Relaxed point defects in Zn2GaLiO4 (I-4)

Each is one defect in a periodic cell, named by the atoms that it adds and removes. Nearby atoms may have rearranged, and its site needn't be the most stable one. Unless it was free, the lattice is the bulk crystal's, which may come from another functional.

O in place of one Ga atom (Ga9Li10O41Zn20, charge +2, atomic moments summing to 0.8 μB), loosely relaxed in r2SCAN:
80
Lattice="-8.9408 4.4704 0 -4.4704 -8.9408 0 4.4704 0 8.9721" pbc="T T T"
Ga -6.7 -6.717 0.015
Zn -8.928 -4.456 0.005
Zn -4.488 -4.493 0.029
Ga -2.26 -2.269 0.017
Zn -4.465 0.005 0.021
Ga -6.707 2.239 0.015
Zn -8.942 4.44 0.007
O -7.777 1.121 1.044
O -5.637 -5.685 1.147
O -10.094 -5.64 1.077
O -12.251 -3.326 1.09
O -7.751 -3.304 1.078
O -3.318 -3.327 1.115
O -10.113 -1.178 1.08
O -5.649 -1.154 1.073
O -1.187 -1.183 1.093
O -3.286 1.153 1.109
Zn -4.399 -6.704 2.24
Li -2.238 -4.504 2.241
Li -11.105 -4.411 2.192
Zn -4.538 -2.262 2.225
Zn -8.914 -2.225 2.233
Li -2.323 -0.098 2.187
Li -6.71 -0.01 2.233
Zn -8.96 2.17 2.178
Zn -4.476 2.226 2.245
Li -6.715 -4.479 2.256
O -7.642 3.216 3.152
O -3.416 -5.571 3.437
O -7.877 -5.545 3.415
O -10.003 -3.392 3.39
O -5.554 -3.425 3.421
O -1.062 -3.401 3.407
O -7.859 -1.057 3.4
O -3.449 -1.069 3.381
O -5.547 1.053 3.397
O -1.128 0.909 3.589
Zn -2.336 -2.312 4.327
O -0.371 0.063 4.446
Zn -2.172 -6.683 4.474
Ga -8.963 -4.462 4.489
Ga -4.484 -4.478 4.505
Zn -6.725 -2.247 4.49
Ga -8.913 0.001 4.489
Ga -4.52 -0.023 4.488
Zn -6.674 2.204 4.515
Zn -6.802 -6.621 4.61
O -1.14 -0.761 5.25
O -5.546 -5.545 5.596
O -1.039 -5.524 5.572
O -7.892 -3.405 5.573
O -3.381 -3.395 5.555
O 1.057 -3.372 5.577
O -5.557 -1.086 5.584
O -3.457 1.074 5.57
O -5.55 3.398 5.574
O -3.219 -7.644 5.815
Li -0.002 -6.709 6.737
Zn -2.214 -4.471 6.735
Li -4.478 -2.249 6.718
Zn -6.733 -0.02 6.74
Li -4.506 -6.637 6.805
Zn -6.733 -4.444 6.753
Li 0.084 -2.284 6.788
Zn 2.273 -0.042 6.786
Zn -2.326 0.124 6.793
Li -4.523 2.245 6.757
O -3.278 -1.18 7.838
O -1.149 -7.781 7.913
O -3.279 -5.625 7.914
O -5.633 -3.304 7.893
O -1.14 -3.293 7.88
O -7.802 -1.178 7.905
O 1.154 -1.179 7.904
O -5.656 1.156 7.893
O -1.155 1.172 7.891
O -3.31 3.282 7.887
Zn -4.491 -0.038 8.941
Ga -6.714 -2.242 8.967
Ga -2.225 -2.238 8.961

Li in place of one O atom (Ga10Li11O39Zn20, charge +1), loosely relaxed in r2SCAN:
80
Lattice="-8.9408 4.4704 0 -4.4704 -8.9408 0 4.4704 0 8.9721" pbc="T T T"
Ga -6.877 -6.724 0.021
Zn -8.975 -4.457 0.032
Zn -4.439 -4.252 0.02
Ga -6.741 -2.229 0.006
Ga -2.176 -2.186 0.004
Zn -8.967 -0.026 0.009
Ga -6.719 2.214 0.014
Zn -13.328 -4.44 0.095
Ga -11.232 -2.318 0.147
O -5.593 -5.688 0.976
O -10.133 -5.646 1.106
O -7.764 -3.33 1.095
O -3.237 -3.239 1.118
O -10.111 -1.196 1.116
O -5.657 -1.181 1.091
O -1.114 -1.123 1.103
O -7.786 1.143 1.09
O -3.358 1.119 1.12
Zn -4.328 -6.821 2.136
Li -6.671 -4.503 2.217
Li -2.216 -4.47 2.254
Zn -8.913 -2.245 2.269
Zn -4.457 -2.195 2.269
Li -6.715 -0.012 2.258
Li -2.22 -0.001 2.262
Zn -8.931 2.215 2.271
Zn -4.517 2.204 2.282
Li -11.062 -4.614 2.392
O -3.405 -5.58 3.347
O -0.997 1.079 3.348
O -7.854 -5.56 3.368
O -10 -3.427 3.412
O -5.523 -3.426 3.366
O -1.073 -3.407 3.42
O -7.865 -1.069 3.426
O 1.085 -1.081 3.43
O -3.384 -1.045 3.427
O -5.569 1.046 3.437
Zn -6.672 -6.723 4.443
Ga -4.465 -4.504 4.449
Zn -2.243 -6.715 4.473
Ga -8.905 -4.502 4.474
Ga 0.003 -4.465 4.497
Zn -6.662 -2.244 4.457
Zn -2.244 -2.243 4.508
Ga -4.467 0.004 4.514
Ga 0.008 0.001 4.494
Zn -6.708 2.213 4.543
O -7.831 -3.426 5.536
O -3.397 -7.869 5.581
O -5.534 -5.554 5.55
O -1.087 -5.543 5.559
O -3.424 -3.428 5.556
O 1.056 -3.416 5.61
O -5.533 -1.081 5.584
O -1.068 -1.059 5.568
O -3.385 1.094 5.56
O -5.512 3.4 5.578
Li -8.899 -2.243 6.503
Li -4.502 -6.717 6.711
Zn -6.673 -4.477 6.731
Zn -2.259 -4.482 6.73
Li -4.497 -2.251 6.745
Li -0.001 -2.217 6.723
Zn -2.251 -0.002 6.729
Zn 2.251 0 6.722
Li -4.445 2.245 6.739
Zn -6.687 -0.012 6.754
O -1.182 -7.751 7.931
O -3.373 -5.633 7.885
O -5.682 -3.294 7.95
O -1.195 -3.275 7.871
O -7.785 -1.151 7.937
O -3.328 -1.174 7.884
O 1.186 -1.159 7.898
O -5.619 1.181 7.897
O -1.176 1.168 7.894
O -3.301 3.342 7.936
Li -0.121 -6.544 8.686
Zn -0.038 -0.039 8.96

Li in place of one O atom (Ga10Li11O39Zn20, charge +3), loosely relaxed in r2SCAN:
80
Lattice="-8.9408 4.4704 0 -4.4704 -8.9408 0 4.4704 0 8.9721" pbc="T T T"
Zn -8.895 -4.487 0.017
Ga -2.319 -2.29 0.048
Ga -6.743 -2.218 0.013
Zn -4.505 -0.037 0.004
Ga -6.627 2.246 0.019
Zn -8.823 0.158 0.068
O -5.514 -5.785 0.967
O -10.079 -5.599 1.101
O -7.764 -3.324 1.094
O -3.345 -3.337 1.146
O -5.67 -1.168 1.093
O -1.222 -1.208 1.112
O -10.037 -1.114 1.116
O -3.331 1.123 1.105
O -7.704 1.252 1.147
Li -6.741 -4.451 2.25
Li -2.244 -4.475 2.263
Zn -8.89 -2.251 2.286
Zn -4.525 -2.221 2.286
Zn 0.007 -2.212 2.296
Li -6.692 0.01 2.276
Li -2.284 -0.034 2.272
Zn -4.478 2.201 2.283
Li -11.001 -4.637 2.423
Zn -4.792 -6.487 2.578
O -7.848 -5.561 3.404
O -3.399 -5.542 3.411
O -9.996 -3.411 3.412
O -5.558 -3.448 3.411
O -1.081 -3.403 3.379
O -7.852 -1.052 3.419
O -3.435 -1.078 3.426
O 1.071 -1.016 3.418
O -1.14 1.019 3.443
O -5.556 1.065 3.446
Zn -2.224 -6.717 4.496
Ga -8.917 -4.49 4.489
Ga -0.014 -4.454 4.461
Ga -4.458 -4.443 4.526
Zn -6.698 -2.234 4.479
Zn -2.218 -2.222 4.464
Ga -4.493 -0.021 4.511
Ga -0.017 -0.003 4.532
Zn -6.714 2.252 4.491
Zn -2.304 2.213 4.584
O -3.408 -7.855 5.58
O -5.52 -5.566 5.561
O -1.06 -5.538 5.552
O -7.858 -3.412 5.561
O -3.357 -3.405 5.556
O 1.012 -3.349 5.558
O -5.561 -1.087 5.634
O -1.084 -1.071 5.594
O -3.436 1.03 5.615
O -5.515 3.394 5.597
Li -8.928 -2.235 6.536
Li -4.346 -2.249 6.618
Zn -6.724 0.12 6.637
Li -4.482 -6.717 6.72
Zn -6.687 -4.476 6.681
Zn -2.222 -4.485 6.719
Li -0.036 -2.213 6.727
Zn 2.187 -0.029 6.683
Li -4.474 2.161 6.693
Zn -2.253 -0.024 6.761
O -5.559 -3.336 7.832
O -1.104 -7.783 7.919
O -3.303 -5.662 7.874
O -1.202 -3.276 7.884
O -7.746 -1.196 7.917
O -3.4 -1.167 7.93
O 1.177 -1.175 7.905
O -5.666 1.146 7.94
O -1.16 1.157 7.891
O -3.247 3.285 7.873
Ga -6.156 -1.833 8.568
Zn -4.755 4.042 8.653
Li 0.145 -6.795 8.87
Ga -2.348 -6.775 8.957
Zn -0.031 -4.336 8.964

Li in place of one Ga atom (Ga9Li11O40Zn20, charge -2), relaxed in r2SCAN:
80
Lattice="-8.9408 4.4704 0 -4.4704 -8.9408 0 4.4704 0 8.9721" pbc="T T T"
Zn -8.937 -4.464 -0.001
Zn -4.479 -4.493 0.005
Zn -8.922 0.009 0.003
Zn -0.016 0.004 0.023
Ga -6.714 2.241 0.021
O -10.093 -5.626 1.079
O -5.639 -5.642 1.079
O -12.229 -3.301 1.072
O -7.762 -3.299 1.082
O -3.307 -3.319 1.076
O -10.105 -1.163 1.074
O -5.641 -1.164 1.073
O -1.181 -1.179 1.077
O -7.779 1.167 1.091
O -3.328 1.164 1.063
Li -6.708 -4.496 2.247
Li -2.235 -4.475 2.24
Zn -8.937 -2.228 2.246
Zn -4.477 -2.242 2.24
Li -6.697 0.02 2.248
Zn -4.506 -6.789 2.3
Li -11.192 -4.468 2.278
Zn 0.025 -2.155 2.312
Li -2.223 -0.004 2.268
Zn -4.467 2.235 2.263
O -1.156 1.062 3.344
O -7.88 -5.525 3.418
O -3.398 -5.527 3.369
O -9.99 -3.384 3.406
O -5.557 -3.414 3.393
O -1.08 -3.423 3.372
O -7.854 -1.057 3.394
O -3.423 -1.085 3.401
O -5.531 1.057 3.417
O -7.794 3.409 3.351
Zn -2.299 -6.752 4.51
Ga -8.957 -4.473 4.501
Ga -4.469 -4.489 4.468
Ga -0.003 -4.455 4.469
Zn -6.707 -2.237 4.484
Zn -2.177 -2.189 4.506
Ga -4.453 0.004 4.498
Li 0.003 -0.003 4.488
Zn -2.193 2.171 4.46
Zn -6.747 2.302 4.461
O -3.416 -3.41 5.549
O -3.405 -7.791 5.627
O -5.557 -5.522 5.565
O -1.053 -5.536 5.55
O -7.88 -3.387 5.576
O -5.528 -1.086 5.571
O -1.074 -1.15 5.628
O -7.856 1.053 5.56
O -3.423 1.078 5.6
O -5.521 3.396 5.602
Li -4.473 -6.72 6.702
Li -0.024 -6.709 6.721
Zn -6.715 -4.473 6.728
Zn -2.235 -4.472 6.698
Li -4.446 -2.238 6.715
Li 0 -2.221 6.691
Zn -6.702 0 6.716
Zn -2.163 -0.025 6.67
Zn 2.157 0.033 6.674
Li -4.469 2.237 6.739
O -1.163 -7.781 7.898
O -3.301 -5.62 7.896
O -5.63 -3.293 7.882
O -1.162 -3.322 7.894
O -7.774 -1.175 7.878
O -3.312 -1.167 7.892
O 1.165 -1.186 7.894
O -5.636 1.158 7.891
O -1.185 1.185 7.9
O -3.31 3.312 7.906
Zn -0.007 0.002 8.935
Ga -2.237 -6.712 8.969
Ga -6.706 -2.234 8.971
Ga -2.23 -2.233 8.95
Ga 2.234 -2.242 8.971

Li in place of one Ga atom (Ga9Li11O40Zn20, charge -1, atomic moments summing to 0.9 μB), loosely relaxed in r2SCAN:
80
Lattice="-8.9408 4.4704 0 -4.4704 -8.9408 0 4.4704 0 8.9721" pbc="T T T"
Zn -4.475 -4.484 0.005
Ga -2.235 -2.233 0.001
Zn -8.929 0.011 0.005
Zn -0.008 0.007 0.01
Ga -6.709 2.241 0.01
O -10.103 -5.631 1.086
O -5.637 -5.642 1.073
O -12.234 -3.3 1.073
O -7.768 -3.305 1.078
O -3.304 -3.31 1.078
O -10.104 -1.16 1.076
O -5.645 -1.162 1.077
O -1.17 -1.169 1.083
O -7.779 1.178 1.099
O -3.323 1.162 1.066
Li -6.706 -4.491 2.242
Li -2.237 -4.471 2.238
Zn -8.935 -2.23 2.243
Zn -4.477 -2.239 2.241
Zn -4.501 -6.772 2.289
Li -11.192 -4.451 2.276
Zn 0.013 -2.179 2.295
Li -6.698 0.013 2.251
Li -2.227 0 2.269
Zn -4.461 2.233 2.256
O -7.878 -5.529 3.414
O -3.397 -5.53 3.375
O -9.994 -3.387 3.409
O -5.556 -3.411 3.393
O -1.08 -3.409 3.383
O -7.861 -1.057 3.397
O -3.418 -1.079 3.403
O -5.534 1.064 3.418
O -1.139 1.078 3.354
O -7.797 3.383 3.358
Zn -2.276 -6.732 4.498
Ga -8.946 -4.471 4.497
Ga -4.471 -4.483 4.466
Ga -0.004 -4.46 4.475
Zn -6.706 -2.233 4.484
Zn -2.199 -2.202 4.51
Ga -4.458 -0.001 4.498
Li -0.04 0.001 4.495
Zn -2.206 2.183 4.459
Zn -6.727 2.273 4.475
O -3.377 -7.813 5.605
O -5.554 -5.534 5.557
O -1.064 -5.536 5.554
O -7.878 -3.389 5.575
O -3.419 -3.41 5.554
O -5.531 -1.079 5.574
O -1.087 -1.147 5.619
O -7.862 1.058 5.562
O -3.41 1.073 5.591
O -5.522 3.393 5.593
Li -4.484 -6.728 6.693
Li -0.016 -6.706 6.723
Zn -6.708 -4.47 6.724
Zn -2.241 -4.469 6.712
Li -4.454 -2.235 6.722
Li -0.002 -2.224 6.7
Zn -6.702 0.003 6.724
Zn -2.178 -0.028 6.678
Zn 2.186 0.019 6.684
Li -4.465 2.236 6.738
O -1.169 -7.782 7.889
O -3.312 -5.641 7.885
O -5.63 -3.299 7.885
O -1.166 -3.318 7.893
O -7.775 -1.172 7.881
O -3.307 -1.156 7.894
O 1.168 -1.176 7.89
O -5.632 1.167 7.894
O -1.183 1.172 7.893
O -3.305 3.309 7.899
Zn -0.005 -0.004 8.949
Ga -2.237 -6.712 8.97
Zn -4.467 -4.471 8.969
Ga -6.705 -2.232 8.969
Ga -2.232 -2.234 8.957

Zn in place of one O atom (Ga10Li10O39Zn21, charge +2), loosely relaxed in r2SCAN:
80
Lattice="-8.9408 4.4704 0 -4.4704 -8.9408 0 4.4704 0 8.9721" pbc="T T T"
Ga -11.218 -2.224 0.033
O -5.633 -5.652 1.048
O -3.26 1.114 0.973
O -7.787 -3.29 1.075
O -3.305 -3.26 1.061
O -10.136 -1.142 1.085
O -5.669 -1.119 1.056
O -1.148 -1.141 1.055
O -7.796 1.181 1.067
O -10.205 -5.565 1.158
Zn -11.554 -4.061 1.861
Zn -4.458 -6.703 2.157
Li -6.705 -4.449 2.202
Li -2.251 -4.421 2.22
Zn -8.937 -2.206 2.216
Zn -4.487 -2.186 2.208
Zn -0.024 -2.248 2.234
Li -6.731 0.037 2.23
Li -2.223 -0.014 2.203
Zn -4.311 2.106 2.156
Li -5.928 3.405 3.084
O -7.934 -5.515 3.344
O -3.415 -5.54 3.333
O -10.088 -3.492 3.303
O 1.122 -0.979 3.321
O -1.06 1.094 3.331
O -5.554 -3.384 3.351
O -1.093 -3.362 3.408
O -7.906 -1.046 3.395
O -3.437 -0.992 3.371
O -5.579 1.222 3.404
Zn -6.707 -6.676 4.435
Ga -4.48 -4.451 4.424
Zn -6.671 -2.185 4.433
Zn -2.276 -6.692 4.454
Ga -0.072 -4.485 4.474
Ga -8.87 -4.397 4.506
Zn -2.29 -2.186 4.466
Ga -0.025 0.034 4.461
Ga -4.492 0.073 4.464
Zn -6.794 2.118 4.726
O -3.426 -7.847 5.537
O -1.123 -5.566 5.548
O -5.553 -5.514 5.513
O -3.438 -3.382 5.527
O -5.554 -1.008 5.537
O -1.075 -1.042 5.528
O -3.405 1.131 5.534
O -5.565 3.445 5.472
O 0.959 -3.464 5.646
O -7.852 -3.33 5.556
Li -4.497 -6.676 6.693
Li -0.003 -6.664 6.708
Zn -6.672 -4.442 6.701
Zn -2.278 -4.441 6.7
Li -4.492 -2.202 6.703
Li -0.07 -2.223 6.737
Zn -2.258 0.032 6.698
Zn 2.215 0.033 6.691
Li -4.466 2.274 6.707
Zn -6.72 -0.044 6.777
O -1.138 -7.758 7.843
O 1.167 -1.162 7.829
O 1.122 -5.657 7.93
O -3.343 -5.624 7.876
O -5.669 -3.286 7.923
O -1.211 -3.291 7.881
O -3.325 -1.141 7.856
O -5.643 1.198 7.851
O -1.184 1.218 7.869
O -3.3 3.368 7.895
Zn -0.042 -8.924 8.921
Ga -2.226 -6.684 8.898
Ga 2.229 -2.209 8.939
Zn -4.492 0.014 8.94
Zn -0.036 -0.022 8.885
Zn -4.467 -4.449 8.967
Zn -0.022 -4.41 8.966
Ga -2.266 -2.204 8.954
Ga -2.264 2.24 8.959

Zn in place of one O atom (Ga10Li10O39Zn21, charge +4), loosely relaxed in r2SCAN:
80
Lattice="-8.9408 4.4704 0 -4.4704 -8.9408 0 4.4704 0 8.9721" pbc="T T T"
Zn -8.874 -4.476 0.005
O -3.196 1.043 0.91
O -5.683 -5.638 0.994
O -7.807 -3.26 1.072
O -3.348 -3.289 1.075
O -1.175 -1.199 1.054
O -10.12 -1.093 1.097
O -5.673 -1.106 1.055
O -7.752 1.215 1.099
O -10.137 -5.591 1.179
Zn -4.187 1.968 2.148
Li -6.776 -4.413 2.193
Li -2.285 -4.409 2.23
Zn -11.235 -4.323 2.171
Zn -0.035 -2.268 2.239
Zn -4.522 -2.191 2.214
Zn -8.875 -2.128 2.216
Li -2.224 -0.073 2.193
Li -6.699 0.053 2.246
Zn -4.777 -6.446 2.407
O -8 -5.531 3.342
O -10.048 -3.355 3.34
O 1.113 -0.988 3.347
O -1.129 1.07 3.34
Li -5.62 3.081 3.258
O -3.434 -5.515 3.353
O -5.587 -3.401 3.352
O -1.112 -3.37 3.394
O -7.877 -0.999 3.413
O -3.458 -1.003 3.365
O -5.553 1.21 3.419
Zn -6.67 -2.17 4.433
Zn -2.292 -2.183 4.444
Zn -2.312 -6.638 4.51
Ga -0.097 -4.481 4.469
Ga -4.494 -4.403 4.464
Ga -8.87 -4.344 4.518
Ga -4.494 0.047 4.482
Ga -0.068 0.04 4.473
Zn -2.303 2.272 4.497
Zn -6.867 2.136 4.736
O -5.576 3.45 5.423
O -3.458 -7.837 5.516
O -5.566 -5.515 5.505
O -3.425 -3.365 5.534
O -1.097 -1.047 5.531
O -1.12 -5.554 5.565
O 0.903 -3.436 5.645
O -7.835 -3.317 5.572
O -5.558 -1.021 5.569
O -3.425 1.11 5.561
Zn 2.165 0.018 6.635
Li -4.514 -6.677 6.683
Li 0.004 -6.653 6.685
Zn -6.682 -4.455 6.692
Zn -2.274 -4.429 6.705
Li -4.419 -2.198 6.655
Li -0.112 -2.215 6.738
Zn -2.262 0.023 6.712
Zn -6.732 0.051 6.692
Li -4.473 2.244 6.675
O -1.137 -7.764 7.765
O -3.35 -5.64 7.845
O 1.171 -1.186 7.802
O 1.118 -5.611 7.881
O -5.647 -3.329 7.931
O -1.23 -3.273 7.882
O -3.362 -1.131 7.873
O -5.653 1.196 7.858
O -1.174 1.211 7.866
O -3.269 3.364 7.911
Ga -6.436 -1.918 8.691
Zn 4.204 -0.213 8.689
Ga -2.225 -6.71 8.833
Ga 2.167 -2.256 8.945
Zn -0.038 -0.054 8.854
Zn -4.417 0.117 8.941
Zn -0.054 -4.396 8.952
Ga -2.271 -2.183 8.956
Ga -2.22 2.238 8.968

Zn in place of one O atom (Ga10Li10O39Zn21, charge +3, atomic moments summing to 0.7 μB), relaxed in r2SCAN:
80
Lattice="-8.9408 4.4704 0 -4.4704 -8.9408 0 4.4704 0 8.9721" pbc="T T T"
O -5.645 -5.646 1.024
O -3.245 1.099 0.957
O -7.792 -3.279 1.072
O -3.325 -3.282 1.075
O -1.17 -1.17 1.059
O -10.12 -1.125 1.1
O -5.672 -1.116 1.062
O -7.779 1.197 1.077
O -10.194 -5.554 1.152
Zn -11.467 -4.082 1.923
Li -6.726 -4.429 2.204
Li -2.255 -4.41 2.235
Zn -8.905 -2.19 2.234
Zn -4.503 -2.19 2.215
Zn -0.022 -2.25 2.239
Li -6.72 0.044 2.236
Li -2.232 -0.033 2.199
Zn -4.26 2.079 2.168
Zn -4.604 -6.566 2.303
Li -5.926 3.277 3.058
O -7.932 -5.521 3.346
O -10.084 -3.462 3.302
O 1.125 -0.956 3.3
O -1.084 1.076 3.338
O -3.4 -5.525 3.36
O -5.56 -3.394 3.359
O -1.092 -3.358 3.407
O -7.892 -1.027 3.403
O -3.446 -0.995 3.367
O -5.572 1.237 3.407
Zn -6.675 -2.186 4.435
Zn -6.726 -6.68 4.468
Zn -2.265 -6.684 4.486
Ga -0.072 -4.477 4.473
Ga -8.887 -4.406 4.495
Ga -4.48 -4.427 4.453
Zn -2.288 -2.179 4.457
Ga -0.026 0.028 4.463
Ga -4.495 0.067 4.463
Zn -6.78 2.115 4.759
O -3.433 -7.844 5.53
O -5.549 -5.52 5.513
O -3.427 -3.368 5.536
O -7.86 -3.341 5.547
O -5.557 -1.011 5.541
O -1.074 -1.044 5.526
O -3.412 1.116 5.543
O -5.564 3.443 5.487
O -1.11 -5.557 5.556
O 0.951 -3.453 5.65
Li -4.497 -6.679 6.691
Li 0 -6.669 6.692
Zn -6.681 -4.448 6.68
Zn -2.27 -4.435 6.7
Li -4.463 -2.189 6.685
Li -0.082 -2.219 6.738
Zn -2.252 0.025 6.701
Zn 2.186 0.027 6.679
Li -4.465 2.248 6.698
Zn -6.72 -0.021 6.75
O -1.14 -7.755 7.817
O 1.165 -1.172 7.829
O -3.34 -5.628 7.862
O 1.119 -5.648 7.917
O -5.657 -3.308 7.912
O -1.215 -3.28 7.879
O -3.335 -1.134 7.864
O -5.65 1.187 7.863
O -1.177 1.214 7.867
O -3.283 3.361 7.889
Zn 4.306 -0.12 8.791
Ga -2.231 -6.692 8.878
Ga 2.195 -2.239 8.946
Ga -6.626 -2.12 8.898
Zn -0.04 -0.033 8.883
Zn -4.458 0.051 8.943
Zn -4.437 -4.463 8.971
Zn -0.038 -4.399 8.955
Ga -2.266 -2.194 8.956
Ga -2.242 2.239 8.96

Zn in place of one Ga atom (Ga9Li10O40Zn21, charge -1), loosely relaxed in r2SCAN:
80
Lattice="-8.9408 4.4704 0 -4.4704 -8.9408 0 4.4704 0 8.9721" pbc="T T T"
Ga -11.178 -2.234 0
Ga -2.236 -2.237 0
Zn -8.939 0.004 0
Zn -0.004 0.001 0.017
Ga -6.709 2.236 0.008
O -10.1 -5.631 1.074
O -5.643 -5.628 1.075
O -12.232 -3.304 1.081
O -7.768 -3.301 1.084
O -3.302 -3.313 1.079
O -10.112 -1.162 1.08
O -5.641 -1.166 1.075
O -1.174 -1.173 1.082
O -7.77 1.154 1.079
O -3.317 1.164 1.066
Li -6.711 -4.481 2.243
Li -2.236 -4.473 2.242
Zn -8.94 -2.227 2.243
Zn -4.477 -2.242 2.239
Li -6.697 0.005 2.242
Li -2.235 -0.004 2.245
Zn -4.471 2.234 2.248
Zn -4.489 -6.733 2.259
Li -11.174 -4.472 2.251
Zn 0.016 -2.214 2.266
O -1.153 1.102 3.335
O -7.79 3.366 3.338
O -7.884 -5.523 3.405
O -3.399 -5.529 3.386
O -10.003 -3.391 3.401
O -5.554 -3.412 3.397
O -1.077 -3.418 3.387
O -7.86 -1.058 3.397
O -3.409 -1.082 3.399
O -5.528 1.05 3.404
Zn -2.255 -6.713 4.497
Ga -8.954 -4.467 4.492
Ga -4.478 -4.485 4.476
Zn -6.708 -2.235 4.484
Zn -2.219 -2.23 4.498
Ga -8.938 0.012 4.477
Ga -4.457 -0.006 4.49
Zn -0.002 0.002 4.488
Zn -2.233 2.213 4.473
Zn -6.708 2.255 4.472
O -3.364 -7.791 5.637
O -5.553 -5.535 5.569
O -1.05 -5.531 5.564
O -7.881 -3.39 5.572
O -3.423 -3.413 5.563
O -1.108 -1.15 5.635
O -5.531 -1.081 5.569
O -7.862 1.065 5.565
O -3.418 1.073 5.586
O -5.524 3.396 5.587
Li -4.47 -6.705 6.722
Li -0.009 -6.704 6.728
Zn -6.716 -4.471 6.729
Zn -2.237 -4.47 6.714
Li -4.463 -2.241 6.722
Li 0.001 -2.235 6.719
Zn -6.702 0 6.722
Zn -2.214 -0.017 6.712
Zn 2.214 0.018 6.715
Li -4.469 2.235 6.735
O -1.153 -7.77 7.903
O -3.305 -5.626 7.896
O -5.637 -3.296 7.884
O -1.165 -3.311 7.892
O -7.774 -1.171 7.883
O -3.322 -1.174 7.894
O 1.166 -1.178 7.891
O -5.636 1.167 7.889
O -1.176 1.177 7.891
O -3.31 3.303 7.898
Ga -2.237 -6.706 8.97
Zn -4.47 -4.462 8.971
Zn -0.003 -4.478 8.971
Ga -2.236 -2.235 8.96
Zn -0.006 0.001 8.95

Ga in place of one O atom (Ga11Li10O39Zn20, charge +1), loosely relaxed in r2SCAN:
80
Lattice="-8.9408 4.4704 0 -4.4704 -8.9408 0 4.4704 0 8.9721" pbc="T T T"
Zn -0.085 0.051 0.224
O -3.355 -3.311 1.048
O -9.942 -0.887 1.031
O -3.332 1.143 1.023
O -5.633 -5.714 1.09
O -7.771 -3.282 1.072
O -1.269 -1.235 1.12
O -5.673 -1.119 1.058
O -7.722 1.278 1.087
O -10.212 -5.447 1.151
Ga -11.369 -3.754 1.531
Zn -4.551 -6.946 2.173
Li -6.69 -4.459 2.192
Li -2.26 -4.46 2.187
Zn -4.495 -2.208 2.201
Zn -8.936 -2.137 2.158
Li -2.29 -0.04 2.237
Li -6.729 0.056 2.234
Zn -4.367 2.193 2.199
Zn -0.055 -2.263 2.264
Li -6.22 3.484 3.034
O -10.157 -3.487 3.24
O -3.472 -5.648 3.272
O -7.911 -5.484 3.35
O -5.552 -3.404 3.35
O -1.119 -3.44 3.418
O -7.894 -1.057 3.402
O -3.467 -1.022 3.392
O -5.586 1.227 3.416
O -1.187 1.005 3.461
O 1.004 -1.218 3.567
Ga -4.477 -4.51 4.383
Zn -6.664 -2.201 4.434
Zn -2.267 -2.208 4.438
Zn -6.739 -6.662 4.477
Zn -2.329 -6.721 4.457
Ga -0.077 -4.527 4.494
Ga -8.926 -4.398 4.458
Ga -0.06 -0.03 4.518
Ga -4.49 0.094 4.462
Zn -6.816 2.092 4.773
O -5.561 -5.514 5.521
O -3.381 -3.463 5.456
O -7.892 -3.336 5.511
O -5.535 -1.012 5.515
O -5.579 3.465 5.477
O -3.451 -7.877 5.568
O -1.122 -5.643 5.552
O -1.133 -1.084 5.603
O -3.456 1.162 5.58
O 0.942 -3.527 5.692
Li -4.342 -2.171 6.554
Li -4.499 -6.666 6.691
Zn -2.265 -4.49 6.691
Zn -6.679 -4.379 6.685
Zn 2.219 0.025 6.729
Zn -2.25 0.083 6.698
Li -4.479 2.378 6.727
Li -8.916 -2.254 6.767
Li -0.091 -2.269 6.76
Zn -6.684 -0.052 6.771
O -5.436 -3.226 7.636
O 1.121 -1.167 7.843
O -3.277 -1.127 7.842
O -5.638 1.258 7.806
O -1.145 -7.81 7.918
O -3.333 -5.657 7.881
O -1.205 -3.365 7.908
O -7.703 -1.237 7.939
O -1.197 1.279 7.882
O -3.314 3.506 7.955
Ga -2.242 -6.715 8.935
Zn -4.429 -4.378 8.873
Ga -2.24 -2.216 8.942
Ga 2.178 -2.249 8.936
Ga -6.352 -2.128 8.888
Zn -0.06 0.007 8.895
Zn -4.353 0.18 8.861
Zn 0.006 -4.54 8.971
Ga -2.258 2.35 8.95
